Relaxed structures from a DFT study of the etch step (*O)3Si(OH) + HF(g) → (*O)3SiF + H2O(g) (HF replacing OH) on amorphous SiO2 with 4.1 OH per nm²

They can include metastable forms and reference structures, such as a clean host or a free molecule. Learned potentials proposed many of the starting structures, and made any amorphous part.

A slab (FH13O60Si29), relaxed in r2SCAN+rVV10 with the first 34 atoms held:
103
Lattice="12.0481 0 0 -0.1842 12.0409 0 0 0 25" pbc="T T F"
H 6.495 8.504 6
H 1.397 2.37 6.221
H 5.891 4.253 6.189
H 11.44 11.547 6.235
O 0.269 11.591 6.618
O 0.771 2.226 6.933
O 8.161 3.645 7.092
H 10.633 4.226 7.212
Si 6.606 3.958 7.436
Si 6.571 8.685 7.449
Si 0.771 0.764 7.654
O 7.192 10.182 7.744
H 2.94 4.14 7.884
Si 9.444 3.98 8.027
O 5.941 2.668 8.148
O 7.549 7.546 8.092
O 5.076 8.57 8.086
O 2.237 0.405 8.21
O 6.488 5.182 8.481
O 9.145 0.083 8.704
O 11.695 0.874 8.784
O 9.067 5.368 8.81
O 3.884 10.753 8.875
O 9.703 2.679 8.951
Si 7.654 6.183 8.968
Si 7.948 10.878 9.001
Si 3.326 0.06 9.347
Si 10.2 1.178 9.301
Si 4.285 9.267 9.312
O 8.806 9.659 9.647
O 2.968 8.441 9.835
O 6.863 11.426 10.101
O 5.329 9.28 10.562
O 2.308 11.819 10.685
Si 3.014 4.295 9.331
O 3.006 5.892 9.466
O 4.47 1.166 9.66
Si 5.364 2.517 9.668
O 4.387 3.752 9.985
O 1.811 3.587 10.157
O 7.327 6.397 10.546
Si 2.844 7.023 10.576
O 6.529 2.632 10.805
O 10.362 1.095 10.899
Si 9.195 9.473 11.217
O 1.403 6.793 11.287
O 11.735 3.285 11.547
O 10.687 9.973 11.505
O 4.125 7.037 11.585
O 9.056 3.197 11.735
Si 1.302 3.31 11.673
O 8.995 7.956 11.712
Si 7.115 11.501 11.705
Si 10.459 2.369 11.903
Si 4.954 8.408 11.912
O 7.985 0.873 12.007
Si 7.631 2.444 11.982
Si 7.648 7.086 11.964
Si 2.006 0.28 12.141
O 8.174 10.361 12.1
O 1.945 1.912 12.218
O 0.334 11.771 12.363
O 6.403 8.001 12.48
O 1.699 4.574 12.642
O 5.875 11.374 12.74
Si 1.185 6.118 12.753
Si 11.437 10.556 12.813
O 3.985 9.273 12.862
O 7.919 6.099 13.226
O 2.759 11.624 13.269
O 10.702 1.836 13.394
O 11.716 6.139 13.357
O 0.249 9.3 13.364
O 7.19 2.773 13.505
O 1.975 7.165 13.724
O 10.38 11.2 13.875
Si 3.376 10.291 13.965
Si 1.191 8.448 14.378
Si 5.945 11.355 14.392
Si 10.348 0.678 14.469
Si 8.197 6.667 14.73
O 9.708 7.268 14.721
H 8.043 10.66 14.722
O 8.766 0.866 14.776
Si 7.464 1.856 14.846
Si 11.181 6.635 14.823
O 2.303 9.492 14.892
O 7.141 10.364 14.895
O 4.575 10.727 14.94
O 6.24 0.807 14.968
H 7.104 8.648 15.121
O 7.135 7.692 15.33
O 0.163 7.743 15.428
O 11.279 0.823 15.763
F 0.491 3.233 15.802
H -0.035 4.032 15.82
O 11.101 5.327 15.817
O 8.188 5.408 15.808
H 11.735 1.671 15.895
H 7.724 3.75 15.919
O 7.536 2.818 16.121
H 10.204 5.119 16.118
H 7.726 5.666 16.614

A slab (FH13O60Si29), relaxed in r2SCAN+rVV10 with the first 34 atoms held:
103
Lattice="12.0481 0 0 -0.1842 12.0409 0 0 0 25" pbc="T T F"
H 6.495 8.504 6
H 1.397 2.37 6.221
H 5.891 4.253 6.189
H 11.44 11.547 6.235
O 0.269 11.591 6.618
O 0.771 2.226 6.933
O 8.161 3.645 7.092
H 10.633 4.226 7.212
Si 6.606 3.958 7.436
Si 6.571 8.685 7.449
Si 0.771 0.764 7.654
O 7.192 10.182 7.744
H 2.94 4.14 7.884
Si 9.444 3.98 8.027
O 5.941 2.668 8.148
O 7.549 7.546 8.092
O 5.076 8.57 8.086
O 2.237 0.405 8.21
O 6.488 5.182 8.481
O 9.145 0.083 8.704
O 11.695 0.874 8.784
O 9.067 5.368 8.81
O 3.884 10.753 8.875
O 9.703 2.679 8.951
Si 7.654 6.183 8.968
Si 7.948 10.878 9.001
Si 3.326 0.06 9.347
Si 10.2 1.178 9.301
Si 4.285 9.267 9.312
O 8.806 9.659 9.647
O 2.968 8.441 9.835
O 6.863 11.426 10.101
O 5.329 9.28 10.562
O 2.308 11.819 10.685
Si 3.014 4.295 9.332
O 3.004 5.891 9.465
O 4.47 1.166 9.661
Si 5.368 2.515 9.671
O 4.384 3.747 9.987
O 1.805 3.601 10.163
O 7.325 6.419 10.538
Si 2.855 7.022 10.576
O 6.529 2.627 10.813
O 10.355 1.092 10.902
Si 9.205 9.47 11.209
O 1.416 6.797 11.298
O 10.701 9.981 11.463
O 11.727 3.272 11.56
O 4.139 7.029 11.579
Si 1.294 3.308 11.674
O 9.009 7.957 11.713
Si 7.115 11.485 11.706
O 9.047 3.176 11.779
Si 10.452 2.352 11.926
Si 4.965 8.404 11.911
O 7.966 0.86 12.029
Si 7.611 2.433 12.014
Si 7.66 7.086 11.966
Si 2.017 0.285 12.141
O 8.194 10.361 12.096
O 1.954 1.918 12.22
O 0.342 11.784 12.366
O 6.411 8.002 12.487
O 1.678 4.57 12.66
O 5.878 11.308 12.733
Si 1.179 6.12 12.755
O 3.96 9.255 12.844
Si 11.433 10.567 12.776
O 7.946 6.062 13.178
O 0.253 9.306 13.315
O 2.777 11.632 13.266
O 10.729 1.817 13.416
O 11.712 6.162 13.36
O 7.144 2.753 13.528
O 1.957 7.155 13.754
O 10.354 11.191 13.828
Si 3.384 10.287 13.952
Si 1.188 8.473 14.341
Si 5.97 11.273 14.387
Si 10.322 0.656 14.467
H 8.049 10.46 14.614
Si 8.224 6.48 14.738
O 8.763 0.914 14.798
Si 11.183 6.628 14.837
O 9.695 7.208 14.774
Si 7.411 1.84 14.877
O 2.285 9.513 14.875
O 7.144 10.255 14.875
O 4.587 10.668 14.935
O 6.244 0.725 14.951
H 7.04 8.373 15.147
O 7.099 7.428 15.361
O 0.117 7.832 15.414
O 8.334 5.132 15.64
O 11.279 0.814 15.754
H 11.855 4.738 15.933
O 11.136 5.371 15.868
H 9.224 4.962 15.982
H 7.544 3.694 16.068
O 7.354 2.744 16.186
H 11.456 0.01 16.256
H 11.456 9.193 16.284
F 11.199 10.04 16.603

A slab (FH13O60Si29), relaxed in r2SCAN+rVV10 with the first 34 atoms held:
103
Lattice="12.0481 0 0 -0.1842 12.0409 0 0 0 25" pbc="T T F"
H 6.495 8.504 6
H 1.397 2.37 6.221
H 5.891 4.253 6.189
H 11.44 11.547 6.235
O 0.269 11.591 6.618
O 0.771 2.226 6.933
O 8.161 3.645 7.092
H 10.633 4.226 7.212
Si 6.606 3.958 7.436
Si 6.571 8.685 7.449
Si 0.771 0.764 7.654
O 7.192 10.182 7.744
H 2.94 4.14 7.884
Si 9.444 3.98 8.027
O 5.941 2.668 8.148
O 7.549 7.546 8.092
O 5.076 8.57 8.086
O 2.237 0.405 8.21
O 6.488 5.182 8.481
O 9.145 0.083 8.704
O 11.695 0.874 8.784
O 9.067 5.368 8.81
O 3.884 10.753 8.875
O 9.703 2.679 8.951
Si 7.654 6.183 8.968
Si 7.948 10.878 9.001
Si 3.326 0.06 9.347
Si 10.2 1.178 9.301
Si 4.285 9.267 9.312
O 8.806 9.659 9.647
O 2.968 8.441 9.835
O 6.863 11.426 10.101
O 5.329 9.28 10.562
O 2.308 11.819 10.685
Si 3.012 4.295 9.332
O 3.001 5.891 9.467
O 4.47 1.166 9.661
Si 5.368 2.516 9.671
O 4.383 3.748 9.986
O 1.804 3.599 10.163
O 7.324 6.42 10.538
Si 2.854 7.023 10.577
O 6.528 2.628 10.814
O 10.355 1.092 10.903
Si 9.205 9.469 11.208
O 1.416 6.799 11.303
O 10.702 9.98 11.461
O 11.727 3.272 11.563
O 4.139 7.029 11.579
Si 1.294 3.308 11.675
O 9.009 7.957 11.713
Si 7.116 11.485 11.706
O 9.047 3.175 11.78
Si 10.452 2.351 11.927
Si 4.965 8.404 11.911
O 7.965 0.86 12.029
Si 7.612 2.432 12.014
Si 7.66 7.086 11.966
Si 2.018 0.286 12.141
O 8.195 10.361 12.096
O 1.955 1.918 12.22
O 0.342 11.784 12.365
O 6.411 8.002 12.488
O 1.68 4.571 12.66
O 5.879 11.306 12.733
Si 1.181 6.12 12.758
O 3.96 9.255 12.844
Si 11.435 10.566 12.774
O 7.945 6.06 13.177
O 0.257 9.306 13.312
O 2.778 11.633 13.266
O 10.728 1.813 13.416
O 11.715 6.161 13.367
O 7.145 2.752 13.529
O 1.959 7.154 13.758
O 10.355 11.187 13.828
Si 3.384 10.288 13.951
Si 1.19 8.475 14.34
Si 5.971 11.272 14.387
Si 10.323 0.652 14.467
H 8.05 10.46 14.622
Si 8.225 6.477 14.736
O 8.763 0.909 14.798
Si 11.185 6.633 14.842
O 9.695 7.208 14.77
Si 7.413 1.837 14.876
O 2.286 9.516 14.876
O 7.143 10.253 14.878
O 4.587 10.668 14.936
O 6.244 0.724 14.951
H 7.039 8.367 15.148
O 7.101 7.422 15.363
O 0.118 7.839 15.415
O 8.34 5.126 15.635
O 11.277 0.805 15.756
O 11.131 5.384 15.882
H 11.875 4.794 16.018
H 9.229 4.962 15.982
H 7.551 3.69 16.066
O 7.356 2.742 16.186
H 11.459 9.195 16.285
H 11.269 12.037 16.252
F 11.193 10.037 16.611

A slab (FH13O60Si29), relaxed in r2SCAN+rVV10 with the first 34 atoms held:
103
Lattice="12.0481 0 0 -0.1842 12.0409 0 0 0 25" pbc="T T F"
H 6.495 8.504 6
H 1.397 2.37 6.221
H 5.891 4.253 6.189
H 11.44 11.547 6.235
O 0.269 11.591 6.618
O 0.771 2.226 6.933
O 8.161 3.645 7.092
H 10.633 4.226 7.212
Si 6.606 3.958 7.436
Si 6.571 8.685 7.449
Si 0.771 0.764 7.654
O 7.192 10.182 7.744
H 2.94 4.14 7.884
Si 9.444 3.98 8.027
O 5.941 2.668 8.148
O 7.549 7.546 8.092
O 5.076 8.57 8.086
O 2.237 0.405 8.21
O 6.488 5.182 8.481
O 9.145 0.083 8.704
O 11.695 0.874 8.784
O 9.067 5.368 8.81
O 3.884 10.753 8.875
O 9.703 2.679 8.951
Si 7.654 6.183 8.968
Si 7.948 10.878 9.001
Si 3.326 0.06 9.347
Si 10.2 1.178 9.301
Si 4.285 9.267 9.312
O 8.806 9.659 9.647
O 2.968 8.441 9.835
O 6.863 11.426 10.101
O 5.329 9.28 10.562
O 2.308 11.819 10.685
Si 3.016 4.298 9.328
O 3.012 5.894 9.455
O 4.469 1.166 9.66
Si 5.364 2.516 9.668
O 4.384 3.75 9.986
O 1.808 3.598 10.154
O 7.336 6.411 10.544
Si 2.85 7.02 10.57
O 6.529 2.629 10.804
O 10.355 1.096 10.902
Si 9.194 9.476 11.218
O 1.406 6.781 11.275
O 11.733 3.281 11.548
O 10.679 10.005 11.503
O 4.132 7.027 11.576
Si 1.302 3.311 11.667
O 9.002 7.964 11.725
Si 7.107 11.497 11.703
O 9.045 3.19 11.755
Si 10.451 2.371 11.904
Si 4.959 8.4 11.909
O 7.967 0.87 12.026
Si 7.613 2.443 11.998
Si 7.659 7.081 11.976
Si 2.014 0.283 12.142
O 8.177 10.368 12.103
O 1.954 1.918 12.215
O 0.333 11.796 12.37
O 6.406 7.997 12.482
O 1.689 4.57 12.65
Si 1.177 6.119 12.742
O 5.859 11.336 12.718
O 3.964 9.257 12.845
Si 11.429 10.584 12.81
O 7.94 6.07 13.203
O 11.704 6.125 13.341
O 2.765 11.622 13.268
O 10.712 1.853 13.405
O 0.237 9.325 13.354
O 7.148 2.776 13.51
O 1.95 7.174 13.715
O 10.378 11.235 13.887
Si 3.374 10.277 13.955
Si 1.171 8.463 14.367
Si 5.945 11.307 14.371
Si 10.297 0.712 14.467
H 8.041 10.547 14.544
O 8.731 0.914 14.788
Si 8.201 6.527 14.757
Si 11.224 6.593 14.839
O 9.721 7.133 14.818
O 6.204 0.763 14.929
Si 7.386 1.86 14.86
O 2.286 9.5 14.883
O 7.156 10.329 14.857
O 4.581 10.677 14.931
H 7.133 8.531 15.097
O 7.15 7.587 15.323
O 0.136 7.779 15.416
H 11.465 4.429 15.481
O 8.157 5.202 15.692
O 11.239 0.998 15.751
O 11.381 5.31 15.859
H 7.519 3.721 16.004
O 7.356 2.768 16.163
H 11.104 0.505 16.561
H 8.572 5.321 16.57
H 10.482 5.317 17.194
F 9.759 5.391 17.815

A slab (FH11O59Si29), relaxed in r2SCAN+rVV10 with the first 34 atoms held:
100
Lattice="12.0481 0 0 -0.1842 12.0409 0 0 0 25" pbc="T T F"
H 6.495 8.504 6
H 1.397 2.37 6.221
H 5.891 4.253 6.189
H 11.44 11.547 6.235
O 0.269 11.591 6.618
O 0.771 2.226 6.933
O 8.161 3.645 7.092
H 10.633 4.226 7.212
Si 6.606 3.958 7.436
Si 6.571 8.685 7.449
Si 0.771 0.764 7.654
O 7.192 10.182 7.744
H 2.94 4.14 7.884
Si 9.444 3.98 8.027
O 5.941 2.668 8.148
O 7.549 7.546 8.092
O 5.076 8.57 8.086
O 2.237 0.405 8.21
O 6.488 5.182 8.481
O 9.145 0.083 8.704
O 11.695 0.874 8.784
O 9.067 5.368 8.81
O 3.884 10.753 8.875
O 9.703 2.679 8.951
Si 7.654 6.183 8.968
Si 7.948 10.878 9.001
Si 3.326 0.06 9.347
Si 10.2 1.178 9.301
Si 4.285 9.267 9.312
O 8.806 9.659 9.647
O 2.968 8.441 9.835
O 6.863 11.426 10.101
O 5.329 9.28 10.562
O 2.308 11.819 10.685
Si 3.012 4.296 9.33
O 3.003 5.892 9.463
O 4.47 1.166 9.66
Si 5.364 2.517 9.668
O 4.384 3.751 9.986
O 1.807 3.592 10.158
O 7.331 6.408 10.544
Si 2.846 7.022 10.575
O 6.53 2.631 10.803
O 10.352 1.092 10.901
Si 9.199 9.474 11.216
O 1.404 6.791 11.289
O 10.689 9.986 11.496
O 11.732 3.273 11.553
O 4.13 7.031 11.579
Si 1.299 3.31 11.673
O 8.999 7.962 11.721
Si 7.111 11.496 11.703
O 9.05 3.186 11.759
Si 10.454 2.36 11.913
Si 4.957 8.403 11.91
O 7.966 0.87 12.028
Si 7.617 2.444 11.995
Si 7.653 7.085 11.969
Si 2.014 0.284 12.142
O 8.184 10.368 12.101
O 1.954 1.917 12.219
O 0.337 11.785 12.366
O 6.404 8 12.482
O 1.687 4.574 12.648
O 5.866 11.337 12.724
Si 1.177 6.121 12.755
O 3.969 9.262 12.849
Si 11.439 10.568 12.803
O 7.931 6.079 13.207
O 0.253 9.313 13.347
O 2.77 11.627 13.268
O 10.712 1.822 13.404
O 11.706 6.146 13.356
O 7.151 2.779 13.508
O 1.964 7.169 13.727
O 10.377 11.207 13.87
Si 3.379 10.284 13.958
Si 1.186 8.463 14.371
Si 5.952 11.314 14.375
Si 10.31 0.674 14.468
H 8.051 10.554 14.575
Si 8.204 6.577 14.739
O 8.748 0.922 14.795
Si 11.208 6.634 14.836
O 9.712 7.197 14.786
O 6.22 0.77 14.937
Si 7.406 1.862 14.853
O 2.298 9.503 14.888
O 7.159 10.333 14.868
O 4.586 10.688 14.935
H 7.126 8.566 15.115
O 7.149 7.617 15.332
O 0.151 7.785 15.425
O 8.177 5.254 15.7
O 11.243 0.749 15.782
F 11.264 5.392 15.81
H 7.55 3.734 15.966
O 7.39 2.788 16.15
H 11.204 1.531 16.336
H 8.447 5.44 16.605

A slab (FH11O59Si29), relaxed in r2SCAN+rVV10 with the first 34 atoms held:
100
Lattice="12.0481 0 0 -0.1842 12.0409 0 0 0 25" pbc="T T F"
H 6.495 8.504 6
H 1.397 2.37 6.221
H 5.891 4.253 6.189
H 11.44 11.547 6.236
O 0.269 11.59 6.618
O 0.771 2.226 6.933
O 8.161 3.645 7.092
H 10.634 4.226 7.212
Si 6.606 3.958 7.436
Si 6.571 8.685 7.449
Si 0.771 0.764 7.654
O 7.192 10.182 7.744
H 2.94 4.14 7.884
Si 9.444 3.98 8.027
O 5.941 2.668 8.148
O 7.549 7.546 8.092
O 5.076 8.57 8.086
O 2.237 0.405 8.21
O 6.488 5.182 8.481
O 9.145 0.083 8.704
O 11.695 0.874 8.784
O 9.067 5.368 8.81
O 3.884 10.753 8.875
O 9.703 2.679 8.951
Si 7.654 6.183 8.968
Si 7.948 10.878 9
Si 3.326 0.06 9.346
Si 10.2 1.178 9.301
Si 4.285 9.267 9.312
O 8.806 9.659 9.647
O 2.968 8.441 9.835
O 6.863 11.426 10.101
O 5.329 9.28 10.562
O 2.308 11.819 10.685
Si 3.013 4.295 9.331
O 3.006 5.891 9.462
O 4.471 1.165 9.66
Si 5.366 2.516 9.671
O 4.384 3.749 9.986
O 1.806 3.594 10.158
O 7.322 6.42 10.537
Si 2.85 7.021 10.574
O 6.528 2.626 10.813
O 10.35 1.092 10.901
Si 9.2 9.474 11.214
O 1.409 6.791 11.289
O 10.688 9.992 11.494
O 11.729 3.273 11.552
O 4.135 7.028 11.577
Si 1.297 3.31 11.672
O 9.002 7.961 11.717
Si 7.109 11.489 11.704
O 9.045 3.179 11.775
Si 10.453 2.358 11.916
Si 4.959 8.403 11.911
O 7.961 0.862 12.037
Si 7.611 2.436 12.012
Si 7.654 7.087 11.963
Si 2.014 0.284 12.142
O 8.185 10.364 12.102
O 1.953 1.917 12.217
O 0.337 11.786 12.37
O 6.406 8 12.49
O 1.686 4.573 12.648
O 5.867 11.314 12.725
Si 1.181 6.12 12.753
O 3.961 9.256 12.846
Si 11.433 10.574 12.805
O 7.938 6.055 13.171
O 0.244 9.314 13.346
O 2.771 11.627 13.267
O 10.725 1.818 13.403
O 11.708 6.147 13.352
O 7.144 2.759 13.528
O 1.961 7.171 13.729
O 10.37 11.212 13.875
Si 3.376 10.282 13.955
Si 1.183 8.466 14.365
Si 5.959 11.274 14.377
Si 10.31 0.689 14.474
H 8.027 10.427 14.509
Si 8.232 6.474 14.724
O 8.75 0.917 14.814
Si 11.199 6.653 14.819
O 9.698 7.2 14.757
O 6.231 0.726 14.943
Si 7.394 1.842 14.874
O 2.288 9.508 14.885
O 7.143 10.261 14.858
O 4.582 10.669 14.936
H 7.034 8.357 15.136
O 7.115 7.418 15.368
O 0.142 7.792 15.421
O 8.341 5.113 15.614
O 11.265 0.925 15.755
F 11.216 5.409 15.804
H 7.515 3.69 16.062
H 9.181 4.98 16.067
O 7.329 2.742 16.189
H 11.072 0.486 16.583

A slab (FH11O59Si29), relaxed in r2SCAN+rVV10 with the first 34 atoms held:
100
Lattice="12.0481 0 0 -0.1842 12.0409 0 0 0 25" pbc="T T F"
H 6.495 8.504 6
H 1.397 2.37 6.221
H 5.891 4.253 6.189
H 11.44 11.547 6.235
O 0.269 11.591 6.618
O 0.771 2.226 6.933
O 8.161 3.645 7.092
H 10.633 4.226 7.212
Si 6.606 3.958 7.436
Si 6.571 8.685 7.449
Si 0.771 0.764 7.654
O 7.192 10.182 7.744
H 2.94 4.14 7.884
Si 9.444 3.98 8.027
O 5.941 2.668 8.148
O 7.549 7.546 8.092
O 5.076 8.57 8.086
O 2.237 0.405 8.21
O 6.488 5.182 8.481
O 9.145 0.083 8.704
O 11.695 0.874 8.784
O 9.067 5.368 8.81
O 3.884 10.753 8.875
O 9.703 2.679 8.951
Si 7.654 6.183 8.968
Si 7.948 10.878 9.001
Si 3.326 0.06 9.347
Si 10.2 1.178 9.301
Si 4.285 9.267 9.312
O 8.806 9.659 9.647
O 2.968 8.441 9.835
O 6.863 11.426 10.101
O 5.329 9.28 10.562
O 2.308 11.819 10.685
Si 3.011 4.294 9.33
O 2.998 5.89 9.466
O 4.471 1.167 9.663
Si 5.365 2.519 9.67
O 4.384 3.752 9.985
O 1.808 3.581 10.151
O 7.339 6.414 10.544
Si 2.843 7.022 10.576
O 6.527 2.642 10.813
O 10.358 1.092 10.9
Si 9.193 9.48 11.217
O 1.402 6.793 11.29
O 10.685 9.993 11.485
O 11.74 3.27 11.557
O 4.127 7.032 11.581
Si 1.307 3.304 11.669
O 9.003 7.969 11.734
Si 7.108 11.502 11.705
O 9.059 3.191 11.754
Si 10.46 2.359 11.911
Si 4.957 8.403 11.91
O 7.973 0.875 12.006
Si 7.626 2.447 11.995
Si 7.658 7.089 11.973
Si 2.011 0.282 12.139
O 8.176 10.371 12.102
O 1.962 1.913 12.219
O 0.33 11.791 12.349
O 6.404 8 12.48
O 1.705 4.568 12.636
Si 1.174 6.106 12.748
O 5.861 11.368 12.731
Si 11.45 10.561 12.786
O 3.975 9.261 12.858
O 7.932 6.083 13.207
O 11.701 6.118 13.341
O 0.274 9.305 13.31
O 2.749 11.613 13.27
O 10.711 1.815 13.402
O 7.192 2.767 13.523
O 1.953 7.147 13.736
O 10.411 11.185 13.882
Si 3.362 10.275 13.961
Si 1.166 8.444 14.359
Si 5.926 11.35 14.384
Si 10.324 0.663 14.456
O 8.738 0.805 14.74
H 8.025 10.725 14.716
Si 8.132 6.536 14.767
Si 7.458 1.835 14.854
Si 11.255 6.513 14.869
O 9.707 6.871 14.942
O 2.282 9.482 14.887
O 7.14 10.379 14.883
O 4.562 10.712 14.936
O 6.215 0.803 14.959
H 7.208 8.668 15.029
O 7.203 7.727 15.282
O 0.098 7.78 15.392
O 11.237 0.938 15.756
O 7.712 5.304 15.759
F 11.553 5.281 15.801
H 7.73 3.687 16.024
O 7.599 2.727 16.163
H 7.056 5.589 16.403
H 11.096 0.439 16.561
